Relaxed structures from a DFT study of interstitial H near the interface of pseudomorphic Al0.25Ga0.75As on GaAs(001)

They can include metastable forms and reference structures, such as a clean host or a free molecule. Learned potentials proposed many of the starting structures, and made any amorphous part.

A periodic cell (Al24As192Ga168H, charge +1), relaxed in HSE06:
385
Lattice="11.3359 11.3359 0 -11.3359 11.3359 0 0 0 34.0223" pbc="T T T"
As -1.414 4.25 0.699
As -4.25 7.081 0.701
As 1.418 7.082 0.699
As 7.084 7.082 0.699
As -7.082 9.919 0.699
As -1.412 9.918 0.7
As 4.255 9.918 0.699
As -9.919 12.75 0.699
As 1.419 12.748 0.704
As 7.084 12.749 0.699
As -4.25 12.751 0.699
As -7.082 15.588 0.699
As -1.415 15.588 0.699
As 4.254 15.585 0.7
As 1.416 18.417 0.7
As -1.415 21.254 0.698
Ga 0.001 2.833 2.12
Ga -2.832 5.666 2.121
Ga 2.835 5.667 2.12
Ga -5.666 8.5 2.12
Ga 0.003 8.5 2.121
Ga 5.669 8.501 2.12
Ga -8.501 11.335 2.12
Ga -2.832 11.335 2.12
Ga 2.837 11.333 2.122
Ga 8.503 11.334 2.12
Ga -5.667 14.169 2.119
Ga 0.001 14.169 2.12
Ga 5.669 14.167 2.12
Ga -2.833 17.003 2.12
Ga 2.835 17.001 2.12
Ga 0.001 19.837 2.119
As -1.416 1.415 3.534
As -4.251 4.25 3.535
As 1.417 4.251 3.534
As -7.084 7.083 3.534
As -1.415 7.083 3.535
As 4.252 7.084 3.535
As -9.919 9.919 3.534
As -4.251 9.919 3.534
As 1.418 9.918 3.536
As 7.085 9.919 3.535
As -7.084 12.752 3.534
As -1.416 12.752 3.534
As 4.253 12.751 3.536
As -4.251 15.587 3.534
As 1.417 15.587 3.535
As -1.416 18.42 3.534
Ga -8.502 8.502 4.949
Ga 0 0 4.952
Ga -2.833 2.833 4.951
Ga 2.834 2.834 4.95
Ga -5.667 5.667 4.951
Ga 0.001 5.667 4.952
Ga 5.668 5.668 4.952
Ga -2.833 8.501 4.95
Ga 2.835 8.501 4.952
Ga 8.502 8.502 4.951
Ga -5.668 11.336 4.951
Ga 0.001 11.335 4.952
Ga 5.669 11.335 4.953
Ga -2.834 14.17 4.95
Ga 2.834 14.169 4.95
Ga 0 17.004 4.951
As 1.417 1.418 6.367
As -1.417 4.251 6.367
As 4.25 4.251 6.367
As -4.251 7.085 6.366
As 1.417 7.085 6.367
As 7.085 7.086 6.367
As -7.086 9.919 6.366
As -1.418 9.919 6.366
As 4.251 9.919 6.367
As 9.918 9.919 6.367
As -4.252 12.754 6.366
As 1.417 12.753 6.367
As 7.085 12.753 6.367
As -1.418 15.587 6.366
As 4.251 15.587 6.366
As 1.417 18.422 6.366
Ga 0 2.835 7.783
Ga -2.835 5.669 7.783
Ga 2.833 5.668 7.783
Ga -5.669 8.503 7.782
Ga -0.001 8.503 7.783
Ga 5.668 8.502 7.783
Ga -8.503 11.337 7.782
Ga -2.835 11.337 7.782
Ga 2.833 11.337 7.783
Ga 8.502 11.337 7.783
Ga -5.669 14.17 7.782
Ga -0.001 14.171 7.782
Ga 5.667 14.171 7.783
Ga -2.835 17.005 7.782
Ga 2.833 17.005 7.781
Ga 0 19.839 7.782
As -1.418 1.418 9.2
As -4.252 4.253 9.199
As 1.416 4.252 9.2
As -7.087 7.087 9.198
As -1.419 7.086 9.199
As 4.25 7.086 9.199
As -9.92 9.92 9.199
As -4.253 9.921 9.198
As 1.415 9.92 9.199
As 7.084 9.921 9.199
As -7.086 12.754 9.199
As -1.419 12.755 9.197
As 4.25 12.755 9.199
As -4.253 15.588 9.199
As 1.415 15.589 9.197
As -1.418 18.422 9.199
Ga -0.002 0.002 10.615
Ga -2.836 2.836 10.615
Ga 2.833 2.836 10.615
Ga -5.67 5.67 10.614
Ga -0.002 5.67 10.615
Ga 5.667 5.669 10.614
Ga -8.504 8.504 10.614
Ga -2.836 8.504 10.614
Ga 2.832 8.504 10.614
Ga 8.501 8.504 10.614
Ga -5.67 11.338 10.614
Ga -0.003 11.338 10.612
Ga 5.666 11.338 10.614
Ga -2.836 14.172 10.614
Ga 2.832 14.173 10.612
Ga -0.001 17.006 10.614
As 1.415 1.419 12.032
As -1.42 4.254 12.033
As 4.249 4.253 12.032
As -4.255 7.088 12.031
As 1.414 7.088 12.032
As 7.083 7.087 12.031
As -7.087 9.921 12.032
As -1.42 9.922 12.031
As 4.249 9.922 12.031
As 9.917 9.921 12.032
As -4.253 12.755 12.032
As 1.413 12.757 12.028
As 7.082 12.756 12.032
As -1.419 15.589 12.031
As 4.248 15.59 12.031
As 1.415 18.423 12.032
Ga -0.003 2.837 13.446
Ga -2.838 5.672 13.445
Ga 2.832 5.672 13.446
Ga -5.671 8.505 13.447
Ga -0.003 8.506 13.445
Ga 5.666 8.504 13.445
Ga -8.505 11.339 13.446
Ga -2.837 11.339 13.447
Ga 2.829 11.342 13.441
Ga 8.499 11.338 13.446
Ga -5.67 14.173 13.446
Ga -0.003 14.173 13.445
Ga 5.664 14.173 13.445
Ga -2.836 17.006 13.445
Ga 2.831 17.006 13.447
Ga -0.003 19.84 13.446
As -1.421 1.421 14.865
As -4.257 4.257 14.863
As 1.414 4.255 14.864
As -7.089 7.089 14.865
As -1.423 7.092 14.863
As 4.249 7.089 14.864
As -9.922 9.921 14.865
As -4.254 9.922 14.865
As 1.413 9.927 14.86
As 7.082 9.921 14.865
As -7.088 12.757 14.865
As -1.42 12.757 14.865
As 4.244 12.757 14.861
As -4.252 15.59 14.864
As 1.414 15.589 14.865
As -1.42 18.423 14.865
Ga 2.833 2.84 16.277
Ga -5.673 5.672 16.28
Ga -0.004 5.676 16.273
Ga 5.668 5.672 16.276
Ga -8.507 8.504 16.279
Ga -2.838 8.507 16.281
Ga 2.833 8.515 16.271
Ga 8.499 8.503 16.278
Ga -5.671 11.341 16.278
Ga -0.003 11.341 16.279
Ga 5.657 11.337 16.271
Ga 11.33 11.337 16.276
Ga -2.835 14.174 16.279
Ga 2.829 14.172 16.279
Ga 8.494 14.174 16.274
Ga -0.004 17.004 16.278
As 1.412 1.421 17.694
As -1.427 4.263 17.69
As 4.25 4.257 17.697
As -4.258 7.09 17.7
As 1.409 7.104 17.683
As 7.082 7.087 17.7
As -7.088 9.923 17.698
As -1.422 9.926 17.699
As 4.249 9.923 17.699
As 9.915 9.922 17.698
As -4.253 12.755 17.698
As 1.415 12.754 17.699
As 7.068 12.759 17.686
As -1.418 15.589 17.701
As 4.246 15.591 17.698
As 1.413 18.421 17.698
Ga -0.009 2.844 19.094
Ga -2.84 5.675 19.114
Ga 2.837 5.701 19.086
Ga -5.673 8.508 19.114
Ga -0.003 8.512 19.112
Ga 5.666 8.505 19.114
Ga -8.507 11.341 19.104
Ga -2.836 11.342 19.115
Ga 2.832 11.338 19.115
Ga 8.475 11.335 19.091
Ga -5.663 14.178 19.108
Ga -0.001 14.17 19.113
Ga 5.658 14.172 19.112
Ga -2.836 17.006 19.112
Ga 2.827 17.003 19.114
Ga -0.007 19.832 19.109
As 1.397 4.3 20.494
As -7.088 7.086 20.537
As -1.423 7.096 20.532
As 4.251 7.088 20.537
As -9.918 9.918 20.532
As -4.26 9.926 20.539
As 1.414 9.923 20.538
As 7.081 9.923 20.538
As -7.084 12.752 20.532
As -1.414 12.751 20.538
As 4.25 12.752 20.538
As 9.882 12.771 20.502
As -4.253 15.59 20.539
As 1.415 15.586 20.538
As 7.072 15.596 20.531
As -1.417 18.418 20.539
Ga 2.872 2.928 21.865
Al -0.006 5.692 21.949
Al 5.672 5.675 21.949
Ga 8.495 8.497 21.95
Al 11.252 11.296 21.872
Ga -2.826 14.176 21.948
Al -0.007 16.994 21.948
Ga -2.834 8.513 21.954
Ga 2.834 8.508 21.952
Al 0.001 11.338 21.954
Al 5.663 11.336 21.952
Al -5.652 11.359 21.955
Ga 2.832 14.167 21.955
Ga 8.478 14.176 21.951
Al 5.658 17.002 21.954
Ga 2.808 19.812 21.952
As 1.195 1.645 23.149
As -7.034 9.866 23.348
As -1.448 4.287 23.356
As 4.256 4.261 23.378
As -4.244 7.074 23.362
As 1.414 7.089 23.372
As 7.082 7.084 23.375
As -1.411 9.921 23.374
As 4.252 9.923 23.373
As 9.914 9.917 23.379
As -4.233 12.748 23.374
As 1.415 12.749 23.373
As 7.077 12.751 23.372
As -1.414 15.587 23.376
As 4.254 15.584 23.373
As 1.416 18.396 23.375
H -9.234 12.106 24.017
Ga -0.081 2.917 24.84
Ga -2.846 5.68 24.807
Ga 2.833 5.682 24.793
Ga -5.626 8.46 24.813
Ga 0.002 8.504 24.798
Ga 5.666 8.505 24.791
Ga -2.82 11.33 24.802
Ga 2.834 11.336 24.795
Ga 8.49 11.337 24.792
Ga -5.641 14.173 24.771
Ga 0.003 14.166 24.794
Ga 5.666 14.168 24.798
Ga -2.834 17.002 24.791
Ga 2.84 16.987 24.802
Ga -0.006 19.808 24.773
Ga -8.183 11.011 25.122
As 1.424 4.26 26.22
As -1.41 7.082 26.218
As 4.254 7.086 26.216
As -4.241 9.915 26.224
As 1.417 9.921 26.216
As 7.081 9.92 26.215
As -1.41 12.75 26.219
As 4.253 12.749 26.216
As 9.916 12.744 26.218
As -4.252 15.587 26.217
As 1.416 15.582 26.219
As 7.085 15.583 26.218
As -1.416 18.416 26.218
As 4.259 18.404 26.223
As -7.024 12.779 26.275
As 1.387 21.192 26.273
Al 0.001 5.671 27.643
Al 5.667 5.669 27.631
Ga -2.822 8.495 27.647
Ga 2.834 8.504 27.635
Ga 8.499 8.502 27.632
Al 0.004 11.334 27.637
Al 5.667 11.335 27.634
Ga -2.827 14.168 27.634
Ga 2.836 14.164 27.638
Ga 8.498 14.169 27.645
Al 0.001 16.996 27.633
Al 5.675 16.992 27.645
Al -0.001 0.016 27.656
Ga 2.814 2.836 27.664
Al -5.62 11.323 27.682
Ga 2.85 19.785 27.687
As 4.255 9.919 29.049
As -4.252 18.416 29.047
As -1.414 21.253 29.048
As -1.412 4.251 29.051
As -4.248 7.078 29.053
As 1.42 7.083 29.052
As -7.074 9.913 29.061
As -1.407 9.919 29.055
As -9.919 12.746 29.07
As 1.417 12.748 29.051
As 7.083 12.746 29.052
As -4.227 12.756 29.074
As -7.079 15.588 29.05
As -1.413 15.587 29.05
As 4.255 15.581 29.054
As 1.409 18.391 29.075
Ga -0.005 2.838 30.484
Ga -2.831 5.665 30.478
Ga 2.836 5.668 30.475
Ga -5.657 8.492 30.484
Ga 0.005 8.499 30.477
Ga 5.669 8.501 30.47
Ga -8.493 11.327 30.486
Ga -2.816 11.329 30.489
Ga 2.837 11.333 30.473
Ga 8.502 11.334 30.474
Ga -5.665 14.169 30.479
Ga 0.003 14.166 30.472
Ga 5.67 14.165 30.477
Ga -2.833 17.003 30.471
Ga 2.842 16.985 30.489
Ga -0.001 19.837 30.478
As -4.251 4.249 31.891
As 1.419 4.253 31.892
As -7.079 7.077 31.895
As -1.411 7.08 31.891
As 4.257 7.082 31.889
As -4.247 9.918 31.895
As 1.419 9.919 31.892
As 7.084 9.917 31.888
As -7.078 12.749 31.894
As 4.255 12.746 31.891
As 9.921 12.747 31.892
As -1.405 12.751 31.898
As -4.25 15.59 31.891
As 1.415 15.579 31.898
As -1.416 18.416 31.89
As 1.416 21.252 31.894
Ga -2.833 2.831 33.31
Al -5.664 5.663 33.312
Al 0.002 5.667 33.31
Ga -8.499 8.497 33.312
Ga -2.829 8.497 33.312
Ga 2.837 8.5 33.308
Ga 8.502 8.5 33.308
Al -11.335 11.334 33.31
Al -5.663 11.333 33.311
Al 0.007 11.333 33.313
Al 5.67 11.333 33.308
Ga -8.501 14.169 33.31
Ga -2.832 14.169 33.309
Ga 2.837 14.162 33.312
Al -5.666 17.003 33.309
Al 0.001 17.002 33.309

A periodic cell (Al24As192Ga168H, net moment 1 μB), relaxed in HSE06:
385
Lattice="11.3359 11.3359 0 -11.3359 11.3359 0 0 0 34.0223" pbc="T T T"
As -1.411 4.248 0.697
As -4.246 7.077 0.7
As 1.42 7.08 0.698
As -7.08 9.917 0.697
As -1.409 9.915 0.7
As 4.257 9.916 0.7
As -9.917 12.748 0.696
As -4.248 12.749 0.698
As 1.424 12.743 0.709
As 7.087 12.748 0.698
As -7.08 15.586 0.696
As -1.413 15.586 0.701
As 4.257 15.582 0.7
As -4.25 18.417 0.699
As 1.418 18.416 0.698
As -1.413 21.253 0.696
Ga 0.003 2.831 2.116
Ga -2.829 5.663 2.118
Ga 2.837 5.665 2.117
Ga -5.664 8.498 2.116
Ga 0.005 8.498 2.119
Ga 5.671 8.499 2.119
Ga -8.499 11.333 2.115
Ga -2.83 11.333 2.116
Ga 2.841 11.329 2.124
Ga 8.505 11.333 2.117
Ga -5.665 14.168 2.116
Ga 0.003 14.167 2.119
Ga 5.672 14.165 2.119
Ga -2.832 17.002 2.118
Ga 2.837 17 2.116
Ga 0.002 19.835 2.116
As -1.414 1.415 3.533
As -4.249 4.249 3.535
As 1.418 4.25 3.533
As -7.082 7.082 3.532
As -1.414 7.081 3.534
As 4.253 7.082 3.534
As -9.918 9.919 3.531
As -4.25 9.918 3.532
As 1.419 9.915 3.537
As 7.086 9.918 3.534
As 4.256 12.75 3.537
As -7.083 12.751 3.531
As -1.415 12.75 3.534
As -4.251 15.586 3.533
As 1.418 15.586 3.534
As -1.415 18.42 3.533
Ga -5.666 5.667 4.949
Ga -8.501 8.501 4.947
Ga -2.833 8.5 4.948
Ga 8.503 8.501 4.95
Ga -11.334 11.335 4.95
Ga -5.668 11.335 4.948
Ga -8.501 14.168 4.948
Ga -2.834 14.169 4.948
Ga 2.836 14.169 4.95
Ga 0.001 17.004 4.949
Ga -2.832 2.832 4.95
Ga 0.002 5.666 4.951
Ga 5.669 5.667 4.951
Ga 2.836 8.499 4.952
Ga 0.001 11.334 4.951
Ga 5.671 11.334 4.953
As 1.417 1.417 6.366
As -1.417 4.25 6.367
As 4.25 4.25 6.366
As -4.251 7.085 6.366
As 1.417 7.084 6.368
As 7.085 7.085 6.366
As -7.086 9.919 6.364
As -1.418 9.918 6.366
As 4.251 9.918 6.368
As 9.919 9.92 6.366
As -4.253 12.753 6.364
As 1.417 12.753 6.366
As 7.086 12.753 6.368
As -1.418 15.588 6.364
As 4.251 15.587 6.366
As 1.417 18.423 6.364
Ga 0 2.834 7.784
Ga -2.835 5.669 7.783
Ga 2.833 5.667 7.784
Ga -5.669 8.503 7.781
Ga -0.001 8.502 7.782
Ga 5.668 8.502 7.784
Ga -8.503 11.336 7.782
Ga -2.837 11.337 7.78
Ga 2.833 11.337 7.783
Ga 8.503 11.337 7.784
Ga -5.669 14.17 7.782
Ga -0.002 14.171 7.78
Ga 5.668 14.171 7.782
Ga -2.835 17.005 7.782
Ga 2.833 17.007 7.78
Ga 0 19.839 7.782
As -1.418 1.419 9.201
As -4.253 4.253 9.2
As 1.415 4.252 9.201
As -7.088 7.088 9.197
As -1.419 7.087 9.2
As 4.249 7.086 9.199
As -9.921 9.921 9.199
As -4.254 9.922 9.197
As 1.414 9.921 9.198
As 7.084 9.921 9.199
As -7.087 12.755 9.199
As -1.422 12.756 9.194
As 4.249 12.756 9.198
As -4.254 15.588 9.198
As 1.414 15.592 9.195
As -1.419 18.423 9.198
Ga -0.002 0.002 10.617
Ga -2.836 2.837 10.617
Ga 2.832 2.836 10.617
Ga -5.672 5.672 10.614
Ga -0.003 5.67 10.617
Ga 5.666 5.669 10.615
Ga -8.504 8.505 10.616
Ga -2.838 8.506 10.614
Ga 2.831 8.504 10.615
Ga 8.501 8.504 10.615
Ga -5.671 11.338 10.616
Ga -0.006 11.34 10.61
Ga 5.666 11.339 10.615
Ga -2.837 14.172 10.614
Ga 2.83 14.176 10.61
Ga -0.002 17.007 10.614
As 1.413 1.42 12.034
As -1.421 4.255 12.033
As 4.248 4.254 12.033
As -4.257 7.091 12.03
As 1.413 7.089 12.033
As 7.082 7.088 12.03
As -7.089 9.923 12.033
As -1.423 9.925 12.029
As 4.247 9.923 12.03
As 9.916 9.922 12.033
As -4.255 12.757 12.032
As 1.407 12.762 12.021
As 7.081 12.757 12.033
As -1.421 15.591 12.028
As 4.245 15.593 12.029
As 1.413 18.425 12.032
Ga -2.841 5.675 13.445
Ga 2.831 5.672 13.449
Ga -5.673 8.507 13.449
Ga -0.006 8.509 13.445
Ga 5.665 8.505 13.445
Ga -2.839 11.341 13.449
Ga 2.823 11.347 13.433
Ga 8.497 11.339 13.45
Ga -5.671 14.173 13.45
Ga -0.006 14.175 13.446
Ga 5.661 14.176 13.445
Ga -2.837 17.007 13.445
Ga 2.829 17.008 13.449
Ga -0.004 19.841 13.45
Ga -0.004 2.838 13.45
Ga -8.506 11.34 13.45
As -1.423 1.422 14.866
As -4.261 4.26 14.861
As 1.412 4.257 14.866
As -7.092 7.091 14.866
As -1.427 7.095 14.86
As 4.249 7.091 14.864
As -9.924 9.924 14.867
As -4.257 9.925 14.866
As 1.41 9.935 14.853
As 7.079 9.921 14.864
As -7.09 12.758 14.867
As -1.422 12.76 14.865
As 4.234 12.761 14.853
As -4.252 15.591 14.864
As 1.41 15.592 14.865
As -1.422 18.423 14.864
Ga -2.845 2.843 16.275
Ga 2.83 2.841 16.285
Ga -5.675 5.675 16.283
Ga -0.009 5.679 16.273
Ga 5.667 5.672 16.28
Ga -8.508 8.508 16.285
Ga -2.841 8.509 16.284
Ga 2.831 8.525 16.264
Ga 8.498 8.503 16.282
Ga -5.674 11.342 16.284
Ga -0.006 11.344 16.281
Ga 5.644 11.339 16.262
Ga 11.328 11.34 16.284
Ga -2.838 14.176 16.284
Ga 2.825 14.175 16.282
Ga -0.006 17.008 16.283
As 1.409 1.424 17.7
As -1.429 4.264 17.689
As 4.25 4.26 17.697
As -4.261 7.093 17.701
As 1.404 7.12 17.668
As 7.081 7.087 17.702
As -7.092 9.927 17.703
As -1.424 9.93 17.698
As 4.247 9.924 17.698
As 9.91 9.923 17.699
As -4.257 12.76 17.701
As 1.412 12.756 17.701
As 7.048 12.764 17.668
As -1.42 15.591 17.703
As 4.24 15.596 17.698
As 1.409 18.426 17.701
Ga -0.014 2.848 19.106
Ga -2.842 5.676 19.116
Ga 2.828 5.716 19.071
Ga -5.676 8.51 19.121
Ga -0.007 8.514 19.113
Ga 5.665 8.505 19.12
Ga -8.511 11.345 19.119
Ga -2.841 11.343 19.119
Ga 2.831 11.339 19.118
Ga 8.452 11.344 19.072
Ga -5.673 14.174 19.12
Ga -0.003 14.173 19.12
Ga 5.654 14.176 19.112
Ga -2.838 17.007 19.121
Ga 2.826 17.011 19.119
Ga -0.005 19.843 19.12
As 1.404 4.321 20.473
As -7.094 7.093 20.541
As -1.424 7.097 20.532
As 4.249 7.085 20.535
As -9.921 9.924 20.544
As -4.262 9.931 20.541
As 1.413 9.923 20.539
As 7.081 9.924 20.535
As -7.09 12.754 20.544
As -1.417 12.753 20.541
As 4.249 12.754 20.538
As 9.853 12.764 20.474
As -4.255 15.59 20.543
As 1.414 15.59 20.541
As 7.068 15.596 20.53
As -1.417 18.422 20.542
Ga 2.841 2.932 21.864
Al -0.008 5.682 21.947
Al 11.241 11.331 21.862
Ga 8.486 14.179 21.948
Al 5.665 5.669 21.957
Ga -2.84 8.511 21.955
Ga 2.833 8.503 21.954
Ga 8.502 8.506 21.959
Al -5.671 11.341 21.972
Al -0.001 11.337 21.956
Al 5.666 11.337 21.953
Ga -2.833 14.172 21.958
Ga 2.833 14.171 21.958
Al -0.002 17.004 21.957
Al 5.658 17.009 21.953
Ga 2.83 19.839 21.974
As 1.082 1.746 23.031
As -1.467 4.305 23.361
As -4.253 7.081 23.365
As 1.414 7.082 23.371
As 7.082 7.084 23.372
As -7.031 9.872 23.385
As -1.414 9.92 23.374
As 4.253 9.921 23.371
As -4.244 12.747 23.378
As 1.415 12.75 23.374
As 7.082 12.752 23.371
As -7.083 15.583 23.378
As -1.414 15.589 23.376
As 4.254 15.587 23.374
As 1.418 18.409 23.379
As -1.407 21.258 23.378
H -9.261 12.113 24.062
Ga -0.081 2.918 24.801
Ga -2.858 5.69 24.798
Ga 2.833 5.668 24.791
Ga -5.638 8.471 24.807
Ga 0 8.499 24.795
Ga 5.668 8.503 24.792
Ga -2.828 11.329 24.802
Ga 2.834 11.335 24.794
Ga 8.503 11.338 24.79
Ga -5.658 14.158 24.797
Ga 0.002 14.168 24.796
Ga 5.67 14.169 24.796
Ga -2.833 17.005 24.796
Ga 2.841 16.997 24.802
Ga 0.016 19.832 24.798
Ga -8.301 11.148 25.016
As -1.401 1.405 26.211
As -4.247 4.245 26.22
As 1.426 4.241 26.214
As -1.409 7.076 26.218
As 4.255 7.081 26.213
As -4.238 9.908 26.226
As 1.417 9.918 26.214
As 7.087 9.92 26.212
As -1.411 12.748 26.218
As 4.255 12.749 26.215
As -4.25 15.586 26.216
As 1.418 15.584 26.219
As -1.41 18.418 26.215
As 4.265 18.402 26.227
As -6.999 12.75 26.297
As 1.427 21.183 26.29
Ga -2.825 2.823 27.632
Al 0.01 5.66 27.631
Ga -2.818 8.493 27.642
Ga 2.836 8.499 27.63
Al -11.319 11.328 27.638
Al 0.004 11.332 27.635
Al 5.671 11.333 27.63
Ga -8.494 14.156 27.644
Ga -2.829 14.165 27.636
Ga 2.838 14.165 27.635
Al -5.666 17.001 27.63
Al 0.003 16.998 27.635
Al 5.676 16.988 27.642
Ga -2.831 19.837 27.63
Al -5.613 11.318 27.686
Ga 2.849 19.78 27.687
As -1.407 4.246 29.046
As 1.422 7.077 29.048
As 4.257 9.918 29.046
As 7.088 12.744 29.048
As -7.077 15.586 29.05
As -4.249 18.416 29.045
As -1.41 21.253 29.047
As -4.244 7.074 29.053
As -7.069 9.904 29.063
As -1.403 9.916 29.057
As -9.912 12.742 29.057
As -4.216 12.747 29.084
As 1.419 12.746 29.05
As -1.411 15.584 29.051
As 4.257 15.578 29.057
As 1.416 18.38 29.084
Ga 0.005 2.83 30.47
Ga -2.826 5.66 30.469
Ga 2.841 5.664 30.47
Ga -5.655 8.489 30.482
Ga 0.01 8.495 30.471
Ga 5.672 8.499 30.466
Ga -8.49 11.324 30.474
Ga -2.806 11.329 30.494
Ga 2.839 11.331 30.469
Ga 8.507 11.329 30.469
Ga -5.66 14.166 30.472
Ga 0.006 14.165 30.472
Ga 5.675 14.16 30.471
Ga -2.831 17.001 30.468
Ga 2.842 16.977 30.494
Ga 0.003 19.831 30.472
As -1.41 1.409 31.888
As -4.247 4.246 31.889
As 1.421 4.249 31.888
As -1.408 7.076 31.889
As 4.259 7.08 31.888
As -9.916 9.914 31.89
As -4.241 9.914 31.897
As 1.422 9.916 31.89
As 7.086 9.916 31.888
As -7.076 12.746 31.89
As -1.396 12.749 31.906
As 4.258 12.743 31.891
As -4.248 15.588 31.891
As 1.418 15.571 31.905
As -1.413 18.414 31.891
As 4.261 18.408 31.897
Ga -2.829 2.828 33.304
Al -5.66 5.659 33.31
Al 0.006 5.663 33.305
Ga -8.497 8.495 33.305
Ga -2.825 8.493 33.308
Ga 2.84 8.498 33.305
Al -11.332 11.331 33.304
Al -5.661 11.33 33.306
Al 0.013 11.329 33.315
Al 5.673 11.33 33.306
Ga -8.497 14.165 33.303
Ga -2.829 14.168 33.306
Ga 2.84 14.156 33.313
Al -5.664 17.002 33.306
Al 0.002 16.999 33.307
Ga -2.832 19.833 33.304
